Relaxed structures: Fm-3m NaBr(100) on Fm-3m AgBr(100)

1 cell of NaBr(100) on 1 of AgBr(100), with [01-1] along [011]; the film is strained by −2.5% and −2.5% in the plane and +1.1% along its normal. The learned potential PET-MAD placed the film on the substrate, for up to three pairs of terminations. DFT then relaxed up to 6 Å on each side of the interface, with the rest of the substrate held and the rest of the film rigid, and the same atoms of each slab alone.

The interface (8 Ag, 15 Br and 7 Na atoms), relaxed in r2SCAN+rVV10:
30
Lattice="4.0586 0 0 0 4.0586 0 0 0 56" pbc="T T F"
Br 4.055 0.018 7.443
Ag 2.028 2.046 7.742
Ag 0.006 0.01 10.301
Br 2.035 2.041 10.516
Br 0 0 13.334
Ag 2.029 2.029 13.334
Ag 0 0 16.203
Br 2.029 2.029 16.203
Br 0 0 19.073
Ag 2.029 2.029 19.073
Ag 0 0 21.943
Br 2.029 2.029 21.943
Br 4.051 0.019 24.829
Ag 2.023 2.047 24.793
Ag 4.038 0.042 27.699
Br 2.009 2.07 27.683
Br 4.031 0.057 30.63
Na 2.001 2.086 30.61
Na 4.031 0.072 33.599
Br 2.002 2.101 33.611
Br 4.029 0.078 36.58
Na 2 2.108 36.58
Na 4.029 0.078 39.559
Br 2 2.108 39.559
Br 4.029 0.078 42.538
Na 2 2.108 42.538
Na 4.036 0.08 45.536
Br 2.003 2.105 45.496
Na 2.003 2.104 48.419
Br 4.032 0.074 48.566

The strained slab of Fm-3m NaBr(100) alone (7 Br and 7 Na atoms), relaxed in r2SCAN+rVV10:
14
Lattice="4.0586 0 0 0 4.0586 0 0 0 32" pbc="T T F"
Br 4.014 0.097 6.995
Na 1.987 2.126 7.143
Na 4.025 0.088 10.003
Br 1.994 2.116 10.06
Br 4.025 0.089 13.02
Na 1.996 2.119 13.02
Na 4.025 0.089 15.998
Br 1.996 2.119 15.998
Br 4.025 0.089 18.977
Na 1.996 2.119 18.977
Br 1.998 2.116 21.935
Na 4.032 0.09 21.976
Na 1.999 2.115 24.859
Br 4.028 0.085 25.005
